Relaxed structures from a DFT study of these cases:
- the reaction Ti(HCOO)3* + HCOOH(g) → Ti(HCOO)4* + H* (on O) at a top Ti atom (originally bonded to 5 O) on bare rutile TiO2(110)
- the reaction Ti(HCOO)4* + 4 H* (on O) → Ti vacancy holding 4 H + Ti(HCOO)4(g) at a top Ti atom (originally bonded to 5 O) on bare rutile TiO2(110)
- the reaction Ti* + 4 HCOOH(g) → Ti vacancy holding 4 H + Ti(HCOO)4(g) at a top Ti atom (originally bonded to 5 O) on bare rutile TiO2(110)
- the etch reaction TiO2(s) + 4 HCOOH(g) → Ti(HCOO)4(g) + 2 H2O(g) of bulk TiO2 (P42/mnm)
- a top Ti atom (originally bonded to 5 O) carrying 3 HCOO (the surface has 3 H on its O atoms) on bare rutile TiO2(110)
- a top Ti atom (originally bonded to 5 O) carrying 4 HCOO (the surface has 4 H on its O atoms) on bare rutile TiO2(110)

They can include metastable forms and reference structures, such as a clean host or a free molecule. Learned potentials proposed many of the starting structures, and made any amorphous part.

A slab (C4H20O86Ti36), relaxed in r2SCAN+rVV10 with the first 54 atoms held:
146
Lattice="10.9719 0 0 3.3121 10.4601 0 0 0 30" pbc="T T F"
H 0.693 0.504 6
H 3.074 2.247 6
H 5.455 3.991 6
H 7.835 5.734 6
H 10.216 7.477 6
H 12.597 9.221 6
H 6.201 1.511 6.433
O 2.484 1.582 6.391
O 4.865 3.325 6.391
H 8.581 3.255 6.433
H 10.962 4.998 6.433
O 7.245 5.068 6.391
H 2.371 6.741 6.433
O 9.626 6.812 6.391
H 4.751 8.485 6.433
O 12.007 8.555 6.391
H 7.132 10.228 6.433
O 3.415 10.299 6.391
O 6.676 0.872 7.001
O 9.057 2.615 7.001
O 11.438 4.358 7.001
O 2.846 6.102 7.001
O 5.227 7.845 7.001
O 7.608 9.588 7.001
Ti 0 0 8.27
Ti 5.486 0 8.27
O 9.032 0.152 8.27
O 4.321 1.591 8.27
Ti 2.381 1.743 8.27
Ti 7.867 1.743 8.27
O 11.413 1.895 8.27
O 6.701 3.335 8.27
Ti 4.761 3.487 8.27
Ti 10.247 3.487 8.27
O 2.821 3.639 8.27
O 9.082 5.078 8.27
Ti 1.656 5.23 8.27
Ti 7.142 5.23 8.27
O 5.202 5.382 8.27
O 11.463 6.821 8.27
Ti 4.037 6.973 8.27
Ti 9.523 6.973 8.27
O 7.583 7.125 8.27
O 2.871 8.565 8.27
Ti 6.417 8.717 8.27
Ti 11.903 8.717 8.27
O 9.963 8.869 8.27
O 5.252 10.308 8.27
O 6.676 0.872 9.538
O 9.057 2.615 9.538
O 11.438 4.358 9.538
O 2.846 6.102 9.538
O 5.227 7.845 9.538
O 7.608 9.588 9.538
O 2.386 1.707 10.273
O 4.799 3.487 10.271
O 7.179 5.229 10.312
O 9.529 6.949 10.3
O 11.926 8.707 10.275
O 3.346 10.455 10.281
Ti 5.96 4.347 11.437
Ti 10.741 7.779 11.432
Ti 13.166 9.636 11.439
O 8.624 0.72 11.526
O 4.77 1.011 11.516
Ti 3.53 2.525 11.507
O 7.123 2.751 11.546
O 2.428 4.209 11.519
O 4.794 5.931 11.506
O 11.899 6.243 11.55
Ti 5.204 7.845 11.533
O 3.301 7.986 11.528
O 9.571 9.426 11.513
Ti 7.666 9.548 11.515
Ti 6.691 0.856 11.608
O 10.989 2.455 11.553
Ti 9.06 2.618 11.556
Ti 11.475 4.325 11.605
O 9.513 4.504 11.565
Ti 2.879 6.07 11.63
Ti 8.33 6.066 11.64
O 7.193 7.688 11.556
O 5.689 9.712 11.6
Ti 1.261 0.891 11.687
O 2.416 1.774 12.759
O 4.782 3.463 12.808
O 9.572 6.975 12.838
O 11.92 8.724 12.786
O 14.254 10.458 12.835
O 7.138 5.216 12.871
O 9.009 2.622 13.536
O 11.493 4.334 13.524
O 2.894 6.097 13.548
O 5.192 7.714 13.471
O 7.709 9.641 13.485
O 6.681 0.83 13.56
Ti 6.356 8.76 14.49
Ti 4.795 3.434 14.597
Ti 11.979 8.738 14.561
Ti 10.346 3.437 14.742
Ti 9.511 7.068 14.748
O 5.206 10.164 14.704
Ti 0.157 0.064 14.784
Ti 7.908 1.684 14.805
Ti 7.219 5.197 14.831
O 11.52 6.855 14.827
O 7.65 7.123 14.752
Ti 5.386 0.08 14.896
O 8.997 0.138 14.873
O 11.276 1.905 14.892
H 2.39 2.848 14.865
O 6.704 3.317 14.912
O 9.051 5.043 14.876
O 5.172 5.311 14.936
Ti 1.738 5.373 14.919
O 2.86 8.567 14.928
O 4.528 1.637 15.023
O 2.867 3.685 15.004
Ti 4.104 6.938 14.994
O 10.018 8.845 14.953
O 5.451 7.885 16.02
O 7.456 9.478 16.031
O 9.048 2.597 16.147
O 11.381 4.434 16.124
O 2.875 6.149 16.088
O 6.737 0.797 16.177
H 10.843 5.097 16.597
H 9.532 1.955 16.687
O 9.801 6.703 16.819
O 10.953 0.074 16.869
H 6.257 1.249 16.904
O 7.039 5.434 16.876
Ti 6.581 8.651 17.436
C 6.3 5.698 17.853
C 9.318 7.117 17.897
C 3.705 9.949 17.894
O 8.317 7.85 18.041
O 4.854 1.631 18.051
O 4.804 9.368 18.06
C 3.874 0.965 18.332
O 6.037 6.849 18.292
H 5.852 4.858 18.404
H 2.89 1.449 18.477
O 7.186 10.134 18.508
H 9.833 6.813 18.82
H 14.012 9.957 18.771

A slab (C4H20O86Ti36), relaxed in r2SCAN+rVV10 with the first 54 atoms held:
146
Lattice="10.9719 0 0 3.3121 10.4601 0 0 0 30" pbc="T T F"
H 0.693 0.504 6
H 3.074 2.247 6
H 5.455 3.991 6
H 7.835 5.734 6
H 10.216 7.477 6
H 12.597 9.221 6
H 6.201 1.511 6.433
O 2.484 1.582 6.391
O 4.865 3.325 6.391
H 8.581 3.255 6.433
H 10.962 4.998 6.433
O 7.245 5.068 6.391
H 2.371 6.741 6.433
O 9.626 6.812 6.391
H 4.751 8.485 6.433
O 12.007 8.555 6.391
H 7.132 10.228 6.433
O 3.415 10.299 6.391
O 6.676 0.872 7.001
O 9.057 2.615 7.001
O 11.438 4.358 7.001
O 2.846 6.102 7.001
O 5.227 7.845 7.001
O 7.608 9.588 7.001
Ti 0 0 8.27
Ti 5.486 0 8.27
O 9.032 0.152 8.27
O 4.321 1.591 8.27
Ti 2.381 1.743 8.27
Ti 7.867 1.743 8.27
O 11.413 1.895 8.27
O 6.701 3.335 8.27
Ti 4.761 3.487 8.27
Ti 10.247 3.487 8.27
O 2.821 3.639 8.27
O 9.082 5.078 8.27
Ti 1.656 5.23 8.27
Ti 7.142 5.23 8.27
O 5.202 5.382 8.27
O 11.463 6.821 8.27
Ti 4.037 6.973 8.27
Ti 9.523 6.973 8.27
O 7.583 7.125 8.27
O 2.871 8.565 8.27
Ti 6.417 8.717 8.27
Ti 11.903 8.717 8.27
O 9.963 8.869 8.27
O 5.252 10.308 8.27
O 6.676 0.872 9.538
O 9.057 2.615 9.538
O 11.438 4.358 9.538
O 2.846 6.102 9.538
O 5.227 7.845 9.538
O 7.608 9.588 9.538
O 2.409 1.736 10.296
O 4.765 3.459 10.293
O 7.163 5.219 10.298
O 9.533 6.958 10.3
O 11.919 8.702 10.289
O 3.341 10.454 10.274
O 8.644 0.718 11.51
Ti 1.282 0.874 11.542
O 11.004 2.463 11.537
Ti 9.079 2.558 11.513
O 7.138 2.759 11.529
Ti 5.907 4.274 11.457
O 9.504 4.51 11.538
O 4.795 5.928 11.514
Ti 8.353 6.055 11.497
O 11.886 6.255 11.531
O 7.201 7.68 11.544
Ti 10.733 7.814 11.473
O 3.306 7.993 11.54
O 9.574 9.426 11.529
Ti 13.197 9.584 11.452
Ti 6.679 0.847 11.596
O 4.767 1.014 11.573
O 2.412 4.201 11.553
Ti 11.455 4.353 11.564
Ti 2.889 6.081 11.571
Ti 7.628 9.55 11.623
O 5.691 9.72 11.572
Ti 3.547 2.557 11.666
Ti 5.265 7.808 11.693
O 2.386 1.703 12.802
O 7.138 5.223 12.818
O 11.909 8.73 12.791
O 3.306 10.442 12.829
O 4.795 3.486 12.859
O 9.539 6.975 12.877
O 6.762 0.859 13.523
O 9.035 2.623 13.507
O 11.429 4.397 13.502
O 2.891 6.142 13.491
O 5.283 7.758 13.532
O 7.662 9.565 13.538
H 2.408 0.422 14.158
H 1.258 2.139 14.179
Ti 7.102 5.192 14.604
Ti 11.885 8.733 14.568
O 11.408 1.947 14.675
Ti 10.232 3.533 14.664
O 5.271 10.218 14.717
Ti 14.262 10.409 14.744
Ti 7.82 1.762 14.77
Ti 4.592 3.399 14.811
O 2.844 3.734 14.812
O 9.081 5.057 14.843
Ti 1.832 5.286 14.783
Ti 9.567 6.943 14.767
O 11.507 6.867 14.838
O 9.049 0.138 14.855
O 2.856 8.599 14.903
O 10.032 8.856 14.95
Ti 8.689 10.418 14.916
O 4.556 1.613 14.957
O 6.785 3.348 14.976
O 5.271 5.371 14.951
Ti 4.106 6.965 15.002
O 7.633 7.043 14.983
Ti 6.463 8.632 15.022
O 9.182 2.566 16.029
O 2.843 6.13 16.033
O 11.449 4.316 16.119
O 5.225 7.888 16.103
O 7.618 9.581 16.089
O 6.782 0.85 16.184
H 2.061 1.109 16.734
O 0.199 0.303 16.765
H 6.316 1.473 16.756
H 9.067 2.924 16.924
O 9.811 6.693 16.891
O 4.648 3.585 16.962
C 1.024 1.181 17.097
C 10.788 6.916 17.619
Ti 11.768 4.113 17.841
H 11.102 7.956 17.812
O 0.735 2.147 17.865
C 3.967 3.955 17.925
O 2.697 4.062 17.971
O 11.494 6.035 18.214
O 9.685 3.925 18.339
H 4.485 4.214 18.859
C 10.003 3.8 19.561
O 11.209 3.882 19.896
H 9.223 3.627 20.314

A slab (C4H20O86Ti36), relaxed in r2SCAN+rVV10 with the first 54 atoms held:
146
Lattice="10.9719 0 0 3.3121 10.4601 0 0 0 30" pbc="T T F"
H 0.693 0.504 6
H 3.074 2.247 6
H 5.455 3.991 6
H 7.835 5.734 6
H 10.216 7.477 6
H 12.597 9.221 6
H 6.201 1.511 6.433
O 2.484 1.582 6.391
O 4.865 3.325 6.391
H 8.581 3.255 6.433
H 10.962 4.998 6.433
O 7.245 5.068 6.391
H 2.371 6.741 6.433
O 9.626 6.812 6.391
H 4.751 8.485 6.433
O 12.007 8.555 6.391
H 7.132 10.228 6.433
O 3.415 10.299 6.391
O 6.676 0.872 7.001
O 9.057 2.615 7.001
O 11.438 4.358 7.001
O 2.846 6.102 7.001
O 5.227 7.845 7.001
O 7.608 9.588 7.001
Ti 0 0 8.27
Ti 5.486 0 8.27
O 9.032 0.152 8.27
O 4.321 1.591 8.27
Ti 2.381 1.743 8.27
Ti 7.867 1.743 8.27
O 11.413 1.895 8.27
O 6.701 3.335 8.27
Ti 4.761 3.487 8.27
Ti 10.247 3.487 8.27
O 2.821 3.639 8.27
O 9.082 5.078 8.27
Ti 1.656 5.23 8.27
Ti 7.142 5.23 8.27
O 5.202 5.382 8.27
O 11.463 6.821 8.27
Ti 4.037 6.973 8.27
Ti 9.523 6.973 8.27
O 7.583 7.125 8.27
O 2.871 8.565 8.27
Ti 6.417 8.717 8.27
Ti 11.903 8.717 8.27
O 9.963 8.869 8.27
O 5.252 10.308 8.27
O 6.676 0.872 9.538
O 9.057 2.615 9.538
O 11.438 4.358 9.538
O 2.846 6.102 9.538
O 5.227 7.845 9.538
O 7.608 9.588 9.538
O 2.387 1.699 10.275
O 4.795 3.489 10.271
O 7.179 5.227 10.309
O 9.525 6.95 10.302
O 11.925 8.706 10.28
O 3.345 10.458 10.289
Ti 5.966 4.351 11.438
Ti 10.719 7.798 11.44
Ti 13.165 9.621 11.421
O 8.621 0.709 11.53
O 4.76 1.007 11.514
Ti 3.539 2.531 11.471
O 11.008 2.457 11.525
O 2.431 4.212 11.529
O 4.797 5.928 11.514
O 11.896 6.246 11.545
Ti 5.215 7.832 11.549
O 3.308 7.998 11.529
O 9.567 9.421 11.532
Ti 9.058 2.584 11.562
O 7.136 2.756 11.555
Ti 11.461 4.334 11.575
O 9.51 4.507 11.559
Ti 2.863 6.077 11.636
Ti 8.34 6.061 11.622
O 7.194 7.689 11.558
Ti 7.645 9.556 11.554
O 5.683 9.717 11.608
Ti 1.257 0.906 11.692
Ti 6.679 0.856 11.665
O 10.939 0.008 12.846
O 2.412 1.799 12.767
O 4.8 3.43 12.796
O 9.569 6.97 12.841
O 11.918 8.714 12.792
O 7.131 5.222 12.865
O 9.088 2.586 13.509
O 11.463 4.328 13.509
O 2.895 6.143 13.538
O 5.2 7.721 13.49
O 7.686 9.647 13.523
O 6.647 0.839 13.56
H 2.464 2.991 14.191
Ti 6.366 8.779 14.549
Ti 4.803 3.385 14.576
Ti 11.923 8.726 14.562
Ti 10.18 3.543 14.659
Ti 9.495 7.041 14.748
O 9.012 0.102 14.848
O 2.834 3.675 14.791
Ti 7.123 5.211 14.811
O 11.519 6.839 14.812
O 7.649 7.111 14.755
O 5.145 10.141 14.775
Ti 3.401 10.426 14.757
Ti 7.802 1.605 14.948
O 6.728 3.319 14.869
O 9.063 5.047 14.855
Ti 1.718 5.344 14.908
O 5.194 5.291 14.935
Ti 5.383 0.084 15.041
O 11.359 1.929 14.952
Ti 4.083 6.943 14.985
O 2.861 8.556 14.979
O 10.016 8.822 14.971
O 4.498 1.659 15.079
H 1.175 2.109 15.482
O 5.44 7.823 16.046
O 6.731 0.782 16.108
O 9.067 2.598 16.118
O 11.407 4.394 16.099
O 2.89 6.074 16.072
O 7.419 9.456 16.08
H 10.904 5.027 16.64
H 9.595 1.985 16.652
O 7.103 5.362 16.843
O 9.826 6.67 16.818
O 10.768 0.204 16.878
Ti 6.503 8.582 17.524
C 6.281 5.578 17.771
O 4.843 9.601 17.776
C 3.728 10.163 17.84
C 9.32 7.125 17.867
O 8.29 7.826 17.952
O 5.963 6.697 18.229
H 5.814 4.707 18.256
O 7.261 10.341 18.481
H 9.836 6.891 18.81
H 3.258 10.229 18.833
C 7.019 9.858 19.62
O 6.468 8.735 19.703
H 7.296 10.416 20.527

A slab (C4H20O86Ti36), relaxed in r2SCAN+rVV10 with the first 54 atoms held:
146
Lattice="10.9719 0 0 3.3121 10.4601 0 0 0 30" pbc="T T F"
H 0.693 0.504 6
H 3.074 2.247 6
H 5.455 3.991 6
H 7.835 5.734 6
H 10.216 7.477 6
H 12.597 9.221 6
H 6.201 1.511 6.433
O 2.484 1.582 6.391
O 4.865 3.325 6.391
H 8.581 3.255 6.433
H 10.962 4.998 6.433
O 7.245 5.068 6.391
H 2.371 6.741 6.433
O 9.626 6.812 6.391
H 4.751 8.485 6.433
O 12.007 8.555 6.391
H 7.132 10.228 6.433
O 3.415 10.299 6.391
O 6.676 0.872 7.001
O 9.057 2.615 7.001
O 11.438 4.358 7.001
O 2.846 6.102 7.001
O 5.227 7.845 7.001
O 7.608 9.588 7.001
Ti 0 0 8.27
Ti 5.486 0 8.27
O 9.032 0.152 8.27
O 4.321 1.591 8.27
Ti 2.381 1.743 8.27
Ti 7.867 1.743 8.27
O 11.413 1.895 8.27
O 6.701 3.335 8.27
Ti 4.761 3.487 8.27
Ti 10.247 3.487 8.27
O 2.821 3.639 8.27
O 9.082 5.078 8.27
Ti 1.656 5.23 8.27
Ti 7.142 5.23 8.27
O 5.202 5.382 8.27
O 11.463 6.821 8.27
Ti 4.037 6.973 8.27
Ti 9.523 6.973 8.27
O 7.583 7.125 8.27
O 2.871 8.565 8.27
Ti 6.417 8.717 8.27
Ti 11.903 8.717 8.27
O 9.963 8.869 8.27
O 5.252 10.308 8.27
O 6.676 0.872 9.538
O 9.057 2.615 9.538
O 11.438 4.358 9.538
O 2.846 6.102 9.538
O 5.227 7.845 9.538
O 7.608 9.588 9.538
O 2.401 1.739 10.297
O 4.772 3.46 10.29
O 7.162 5.218 10.301
O 9.533 6.957 10.304
O 11.919 8.7 10.291
O 3.346 10.452 10.278
Ti 13.198 9.588 11.443
O 8.647 0.717 11.503
O 11.005 2.464 11.538
Ti 9.057 2.562 11.497
O 7.14 2.759 11.536
Ti 5.892 4.276 11.473
O 9.5 4.51 11.538
O 4.799 5.931 11.513
Ti 2.886 6.074 11.55
Ti 8.329 6.065 11.493
O 11.89 6.258 11.532
O 7.201 7.682 11.548
Ti 10.722 7.826 11.476
O 3.307 7.992 11.542
O 9.572 9.42 11.533
Ti 6.678 0.834 11.607
Ti 1.257 0.912 11.583
O 4.773 1.012 11.569
Ti 3.534 2.552 11.649
O 2.41 4.203 11.555
Ti 11.436 4.367 11.564
Ti 7.599 9.564 11.62
O 5.688 9.717 11.575
Ti 5.252 7.82 11.704
O 2.409 1.687 12.798
O 7.138 5.227 12.829
O 11.909 8.736 12.795
O 14.273 10.444 12.841
O 4.79 3.491 12.859
O 9.539 6.976 12.888
O 6.765 0.845 13.523
O 9.042 2.604 13.497
O 11.409 4.404 13.495
O 2.908 6.146 13.482
O 5.282 7.766 13.546
O 7.651 9.563 13.544
H 2.407 0.457 14.237
Ti 10.187 3.528 14.63
Ti 7.089 5.196 14.618
Ti 11.901 8.742 14.568
H 1.336 2.223 14.739
Ti 1.835 5.296 14.732
Ti 7.811 1.756 14.792
O 11.375 1.942 14.751
Ti 4.566 3.394 14.806
O 2.805 3.701 14.791
O 11.515 6.871 14.824
Ti 9.575 6.952 14.762
O 5.263 10.235 14.769
Ti 3.307 10.435 14.754
O 9.057 0.155 14.859
O 4.56 1.611 14.936
O 9.076 5.054 14.863
O 2.86 8.605 14.907
Ti 8.686 10.411 14.91
O 6.785 3.343 14.967
O 5.261 5.362 14.956
Ti 4.099 6.971 15.012
O 7.637 7.044 14.998
Ti 6.463 8.632 15.039
O 10.038 8.85 14.964
O 2.834 6.104 16.02
O 9.141 2.597 16.056
O 11.447 4.345 16.074
O 5.224 7.878 16.117
O 7.629 9.575 16.092
O 6.772 0.849 16.192
O 10.982 0.169 16.844
H 6.31 1.473 16.768
H 8.725 3.143 16.773
O 4.592 3.549 16.945
O 9.875 6.646 16.929
O 0.969 2.068 17.537
C 11.112 1.106 17.644
C 10.887 6.849 17.613
Ti 11.825 4.03 17.725
H 11.254 7.879 17.765
C 3.99 3.874 17.969
O 2.726 4.02 18.12
O 8.138 4.026 18.067
O 11.573 5.95 18.209
H 10.48 1.103 18.545
O 10.242 3.701 18.752
C 9.054 4.233 18.843
H 4.578 4.056 18.879
H 8.915 4.879 19.725

A slab (C4H20O86Ti36), relaxed in r2SCAN+rVV10 with the first 54 atoms held:
146
Lattice="10.9719 0 0 3.3121 10.4601 0 0 0 30" pbc="T T F"
H 0.693 0.504 6
H 3.074 2.247 6
H 5.455 3.991 6
H 7.835 5.734 6
H 10.216 7.477 6
H 12.597 9.221 6
H 6.201 1.511 6.433
O 2.484 1.582 6.391
O 4.865 3.325 6.391
H 8.581 3.255 6.433
H 10.962 4.998 6.433
O 7.245 5.068 6.391
H 2.371 6.741 6.433
O 9.626 6.812 6.391
H 4.751 8.485 6.433
O 12.007 8.555 6.391
H 7.132 10.228 6.433
O 3.415 10.299 6.391
O 6.676 0.872 7.001
O 9.057 2.615 7.001
O 11.438 4.358 7.001
O 2.846 6.102 7.001
O 5.227 7.845 7.001
O 7.608 9.588 7.001
Ti 0 0 8.27
Ti 5.486 0 8.27
O 9.032 0.152 8.27
O 4.321 1.591 8.27
Ti 2.381 1.743 8.27
Ti 7.867 1.743 8.27
O 11.413 1.895 8.27
O 6.701 3.335 8.27
Ti 4.761 3.487 8.27
Ti 10.247 3.487 8.27
O 2.821 3.639 8.27
O 9.082 5.078 8.27
Ti 1.656 5.23 8.27
Ti 7.142 5.23 8.27
O 5.202 5.382 8.27
O 11.463 6.821 8.27
Ti 4.037 6.973 8.27
Ti 9.523 6.973 8.27
O 7.583 7.125 8.27
O 2.871 8.565 8.27
Ti 6.417 8.717 8.27
Ti 11.903 8.717 8.27
O 9.963 8.869 8.27
O 5.252 10.308 8.27
O 6.676 0.872 9.538
O 9.057 2.615 9.538
O 11.438 4.358 9.538
O 2.846 6.102 9.538
O 5.227 7.845 9.538
O 7.608 9.588 9.538
O 2.399 1.726 10.283
O 4.789 3.481 10.291
O 7.148 5.212 10.304
O 9.533 6.957 10.292
O 11.935 8.718 10.292
O 3.329 10.449 10.293
Ti 10.74 7.846 11.423
O 8.628 0.708 11.529
Ti 6.648 0.911 11.513
O 4.754 1.007 11.544
O 11.01 2.456 11.541
O 7.125 2.755 11.54
Ti 5.899 4.307 11.513
O 9.511 4.511 11.541
O 4.795 5.938 11.543
Ti 8.315 6.017 11.504
O 11.881 6.255 11.543
O 7.193 7.683 11.524
O 3.317 8.001 11.543
O 9.567 9.424 11.512
Ti 7.634 9.534 11.544
Ti 13.167 9.64 11.497
Ti 1.289 0.862 11.601
Ti 3.503 2.598 11.574
Ti 9.111 2.573 11.558
O 2.425 4.218 11.554
Ti 5.227 7.798 11.562
O 5.698 9.718 11.564
Ti 11.455 4.351 11.658
Ti 2.831 6.121 11.702
O 2.394 1.742 12.786
O 4.766 3.484 12.837
O 9.537 6.992 12.815
O 11.914 8.679 12.844
O 3.333 10.429 12.847
O 7.163 5.25 12.87
O 6.707 0.822 13.488
O 9.08 2.64 13.47
O 11.467 4.385 13.533
O 5.246 7.757 13.511
O 7.669 9.541 13.541
O 2.834 6.171 13.557
H 1.302 2.129 14.322
H 3.47 1.274 14.39
Ti 9.524 6.961 14.597
Ti 8.897 10.406 14.598
Ti 4.613 3.468 14.736
Ti 11.95 8.738 14.652
O 8.939 0.122 14.805
O 4.343 1.489 14.769
Ti 8.064 1.806 14.756
O 11.426 1.922 14.76
O 6.764 3.316 14.777
Ti 7.121 5.114 14.759
Ti 6.307 8.522 14.797
Ti 3.525 10.424 14.765
O 2.912 3.782 14.894
O 9.117 5.118 14.879
O 5.231 5.322 14.946
O 5.239 10.149 14.882
Ti 10.322 3.578 14.954
Ti 1.668 5.249 15.022
Ti 4.001 6.919 15.045
O 11.411 6.876 14.992
O 7.657 7.12 14.967
O 2.85 8.603 14.989
O 9.959 8.867 14.983
O 9.167 2.541 16.01
O 6.584 1.008 16.115
O 11.456 4.361 16.106
O 5.268 7.791 16.069
O 2.841 6.122 16.151
O 7.599 9.623 16.194
O 10.74 0.348 16.823
H 10.34 1.242 16.804
O 4.917 3.065 16.809
O 7.317 4.914 16.922
H 13.307 10.235 17.116
O 11.837 9.28 17.323
C 7.209 10.087 17.3
Ti 6.211 1.564 17.724
C 7.868 4.144 17.71
H 6.27 9.692 17.707
O 4.509 0.489 17.97
C 4.487 3.467 17.95
H 3.764 4.29 17.989
C 10.827 9.487 17.978
O 7.425 2.996 18.077
H 10.085 8.684 18.126
H 8.81 4.433 18.198
O 7.208 0.156 18.556
O 4.925 2.896 18.961

A slab (C4H20O86Ti36), relaxed in r2SCAN+rVV10 with the first 54 atoms held:
146
Lattice="10.9719 0 0 3.3121 10.4601 0 0 0 30" pbc="T T F"
H 0.693 0.504 6
H 3.074 2.247 6
H 5.455 3.991 6
H 7.835 5.734 6
H 10.216 7.477 6
H 12.597 9.221 6
H 6.201 1.511 6.433
O 2.484 1.582 6.391
O 4.865 3.325 6.391
H 8.581 3.255 6.433
H 10.962 4.998 6.433
O 7.245 5.068 6.391
H 2.371 6.741 6.433
O 9.626 6.812 6.391
H 4.751 8.485 6.433
O 12.007 8.555 6.391
H 7.132 10.228 6.433
O 3.415 10.299 6.391
O 6.676 0.872 7.001
O 9.057 2.615 7.001
O 11.438 4.358 7.001
O 2.846 6.102 7.001
O 5.227 7.845 7.001
O 7.608 9.588 7.001
Ti 0 0 8.27
Ti 5.486 0 8.27
O 9.032 0.152 8.27
O 4.321 1.591 8.27
Ti 2.381 1.743 8.27
Ti 7.867 1.743 8.27
O 11.413 1.895 8.27
O 6.701 3.335 8.27
Ti 4.761 3.487 8.27
Ti 10.247 3.487 8.27
O 2.821 3.639 8.27
O 9.082 5.078 8.27
Ti 1.656 5.23 8.27
Ti 7.142 5.23 8.27
O 5.202 5.382 8.27
O 11.463 6.821 8.27
Ti 4.037 6.973 8.27
Ti 9.523 6.973 8.27
O 7.583 7.125 8.27
O 2.871 8.565 8.27
Ti 6.417 8.717 8.27
Ti 11.903 8.717 8.27
O 9.963 8.869 8.27
O 5.252 10.308 8.27
O 6.676 0.872 9.538
O 9.057 2.615 9.538
O 11.438 4.358 9.538
O 2.846 6.102 9.538
O 5.227 7.845 9.538
O 7.608 9.588 9.538
O 2.406 1.731 10.277
O 4.787 3.485 10.294
O 7.144 5.214 10.301
O 9.537 6.969 10.297
O 11.931 8.72 10.304
O 3.316 10.447 10.294
O 8.632 0.712 11.532
Ti 6.64 0.916 11.504
O 4.754 1.012 11.545
O 11.01 2.46 11.538
Ti 9.116 2.567 11.545
O 7.122 2.757 11.532
Ti 5.903 4.302 11.512
O 9.511 4.514 11.525
O 4.795 5.941 11.549
Ti 8.33 6.025 11.48
O 11.883 6.26 11.545
O 7.189 7.684 11.527
Ti 10.75 7.862 11.464
O 3.313 8 11.546
O 9.56 9.426 11.526
Ti 7.628 9.532 11.548
Ti 13.152 9.628 11.52
O 5.693 9.719 11.544
Ti 1.29 0.853 11.553
Ti 3.5 2.605 11.598
O 2.421 4.218 11.556
Ti 5.224 7.792 11.56
Ti 11.45 4.36 11.651
Ti 2.83 6.12 11.71
O 2.382 1.738 12.778
O 4.764 3.487 12.845
O 9.536 6.969 12.811
O 3.355 10.42 12.837
O 7.163 5.249 12.867
O 11.906 8.693 12.878
O 6.72 0.836 13.478
O 9.068 2.668 13.454
O 11.466 4.403 13.53
O 5.237 7.776 13.516
O 7.623 9.558 13.534
O 2.836 6.161 13.564
H 1.257 2.12 14.148
H 3.451 1.28 14.406
Ti 9.529 6.954 14.595
Ti 8.887 10.415 14.568
Ti 8.047 1.837 14.722
O 11.424 1.938 14.676
Ti 7.123 5.142 14.739
Ti 11.931 8.782 14.739
Ti 3.495 10.424 14.731
O 8.998 0.155 14.789
O 4.336 1.49 14.759
O 6.768 3.317 14.786
Ti 4.619 3.47 14.756
Ti 6.289 8.54 14.802
Ti 10.334 3.578 14.938
O 2.924 3.794 14.923
O 9.111 5.109 14.889
O 9.914 8.861 14.883
Ti 1.666 5.261 15.029
O 5.228 5.322 14.953
O 11.403 6.88 15.003
O 7.645 7.112 14.959
O 2.845 8.6 14.971
O 5.214 10.154 14.956
Ti 3.997 6.923 15.052
O 9.182 2.518 15.998
O 6.613 0.97 16.075
O 11.462 4.345 16.108
O 5.268 7.784 16.079
O 2.831 6.137 16.16
O 7.635 9.607 16.182
H 10.118 1.252 16.689
O 10.775 0.513 16.814
O 4.943 2.981 16.823
O 7.291 4.886 16.933
O 11.62 9.138 16.982
H 0.603 0.957 17.122
C 7.423 9.874 17.39
Ti 6.321 1.468 17.71
C 7.89 4.108 17.673
H 6.621 9.317 17.891
C 4.528 3.33 17.981
O 4.743 0.262 18.066
O 7.462 2.956 18.06
H 3.799 4.145 18.067
H 8.864 4.384 18.103
C 11.555 9.62 18.1
O 7.487 0.151 18.489
H 12.17 9.212 18.916
O 4.977 2.723 18.969
